Relaxed structures from a DFT study of Zr on W's site in W (Im-3m)

They can include metastable forms and reference structures, such as a clean host or a free molecule. Learned potentials proposed many of the starting structures, and made any amorphous part.

A periodic cell (W215Zr), relaxed in r2SCAN:
216
Lattice="-9.507 9.507 9.507 9.507 -9.507 9.507 9.507 9.507 -9.507" pbc="T T T"
W 7.896 7.896 -7.896
W 6.339 6.339 -6.339
W 9.507 6.331 -6.331
W 6.331 9.507 -6.331
W 4.753 4.753 -4.753
W 7.923 4.753 -4.753
W 11.091 4.753 -4.753
W 4.753 7.923 -4.753
W 4.753 11.091 -4.753
W 7.922 7.922 -4.743
W 3.168 3.168 -3.168
W 6.337 3.169 -3.169
W 9.507 3.169 -3.169
W 12.677 3.169 -3.169
W 3.169 6.337 -3.169
W 6.338 6.338 -3.17
W 9.507 6.337 -3.166
W 3.169 9.507 -3.169
W 6.337 9.507 -3.166
W 3.169 12.677 -3.169
W 1.611 1.611 -1.611
W 4.763 1.585 -1.585
W 7.925 1.585 -1.585
W 11.089 1.585 -1.585
W 14.25 1.585 -1.585
W 1.585 4.763 -1.585
W 4.754 4.754 -1.584
W 7.923 4.753 -1.584
W 11.091 4.753 -1.584
W 1.585 7.925 -1.585
W 4.753 7.923 -1.584
W 7.922 7.922 -1.582
W 1.585 11.089 -1.585
W 4.753 11.091 -1.584
W 1.585 14.25 -1.585
Zr 0 0 0
W 3.184 0 0
W 6.344 0 0
W 9.507 0 0
W 12.67 0 0
W 15.83 0 0
W 0 3.184 0
W 3.176 3.176 0
W 6.341 3.17 0
W 9.507 3.169 0
W 12.673 3.17 0
W 0 6.344 0
W 3.17 6.341 0
W 6.338 6.338 0
W 9.507 6.338 0
W 0 9.507 0
W 3.169 9.507 0
W 6.338 9.507 0
W 0 12.67 0
W 3.17 12.673 0
W 0 15.83 0
W 1.611 -1.611 1.611
W 4.763 -1.585 1.585
W 7.925 -1.585 1.585
W 11.089 -1.585 1.585
W 14.25 -1.585 1.585
W -1.611 1.611 1.611
W 1.611 1.611 1.611
W 4.763 1.585 1.585
W 7.925 1.585 1.585
W 11.089 1.585 1.585
W 14.25 1.585 1.585
W -1.585 4.763 1.585
W 1.585 4.763 1.585
W 4.754 4.754 1.584
W 7.923 4.753 1.584
W 11.091 4.753 1.584
W -1.585 7.925 1.585
W 1.585 7.925 1.585
W 4.753 7.923 1.584
W 7.922 7.922 1.582
W -1.585 11.089 1.585
W 1.585 11.089 1.585
W 4.753 11.091 1.584
W -1.585 14.25 1.585
W 1.585 14.25 1.585
W 3.168 -3.168 3.168
W 6.337 -3.169 3.169
W 9.507 -3.169 3.169
W 12.677 -3.169 3.169
W 0 0 3.184
W 3.176 0 3.176
W 6.341 0 3.17
W 9.507 0 3.169
W 12.673 0 3.17
W -3.168 3.168 3.168
W 0 3.176 3.176
W 3.168 3.168 3.168
W 6.337 3.169 3.169
W 9.507 3.169 3.169
W 12.677 3.169 3.169
W -3.169 6.337 3.169
W 0 6.341 3.17
W 3.169 6.337 3.169
W 6.338 6.338 3.17
W 9.507 6.337 3.166
W -3.169 9.507 3.169
W 0 9.507 3.169
W 3.169 9.507 3.169
W 6.337 9.507 3.166
W -3.169 12.677 3.169
W 0 12.673 3.17
W 3.169 12.677 3.169
W 7.922 7.922 4.743
W 4.753 -4.753 4.753
W 7.923 -4.753 4.753
W 11.091 -4.753 4.753
W 1.585 -1.585 4.763
W 4.754 -1.584 4.754
W 7.923 -1.584 4.753
W 11.091 -1.584 4.753
W -1.585 1.585 4.763
W 1.585 1.585 4.763
W 4.754 1.584 4.754
W 7.923 1.584 4.753
W 11.091 1.584 4.753
W -4.753 4.753 4.753
W -1.584 4.754 4.754
W 1.584 4.754 4.754
W 4.753 4.753 4.753
W 7.923 4.753 4.753
W 11.091 4.753 4.753
W -4.753 7.923 4.753
W -1.584 7.923 4.753
W 1.584 7.923 4.753
W 4.753 7.923 4.753
W -4.753 11.091 4.753
W -1.584 11.091 4.753
W 1.584 11.091 4.753
W 4.753 11.091 4.753
W 6.339 -6.339 6.339
W 9.507 -6.331 6.331
W 3.169 -3.169 6.337
W 6.338 -3.17 6.338
W 9.507 -3.166 6.337
W 0 0 6.344
W 3.17 0 6.341
W 6.338 0 6.338
W 9.507 0 6.338
W -3.169 3.169 6.337
W 0 3.17 6.341
W 3.169 3.169 6.337
W 6.338 3.17 6.338
W 9.507 3.166 6.337
W -6.339 6.339 6.339
W -3.17 6.338 6.338
W 0 6.338 6.338
W 3.17 6.338 6.338
W 6.339 6.339 6.339
W 9.507 6.331 6.331
W -6.331 9.507 6.331
W -3.166 9.507 6.337
W 0 9.507 6.338
W 3.166 9.507 6.337
W 6.331 9.507 6.331
W 7.896 -7.896 7.896
W 4.753 -4.753 7.923
W 7.922 -4.743 7.922
W 1.585 -1.585 7.925
W 4.753 -1.584 7.923
W 7.922 -1.582 7.922
W -1.585 1.585 7.925
W 1.585 1.585 7.925
W 4.753 1.584 7.923
W 7.922 1.582 7.922
W 7.922 4.743 7.922
W -4.753 4.753 7.923
W -1.584 4.753 7.923
W 1.584 4.753 7.923
W 4.753 4.753 7.923
W -7.896 7.896 7.896
W -4.743 7.922 7.922
W -1.582 7.922 7.922
W 1.582 7.922 7.922
W 4.743 7.922 7.922
W 7.896 7.896 7.896
W 6.331 -6.331 9.507
W 3.169 -3.169 9.507
W 6.337 -3.166 9.507
W 0 0 9.507
W 3.169 0 9.507
W 6.338 0 9.507
W -3.169 3.169 9.507
W 0 3.169 9.507
W 3.169 3.169 9.507
W 6.337 3.166 9.507
W -6.331 6.331 9.507
W -3.166 6.337 9.507
W 0 6.338 9.507
W 3.166 6.337 9.507
W 6.331 6.331 9.507
W 4.753 -4.753 11.091
W 1.585 -1.585 11.089
W 4.753 -1.584 11.091
W -1.585 1.585 11.089
W 1.585 1.585 11.089
W 4.753 1.584 11.091
W -4.753 4.753 11.091
W -1.584 4.753 11.091
W 1.584 4.753 11.091
W 4.753 4.753 11.091
W 3.169 -3.169 12.677
W 0 0 12.67
W 3.17 0 12.673
W -3.169 3.169 12.677
W 0 3.17 12.673
W 3.169 3.169 12.677
W 1.585 -1.585 14.25
W -1.585 1.585 14.25
W 1.585 1.585 14.25
W 0 0 15.83
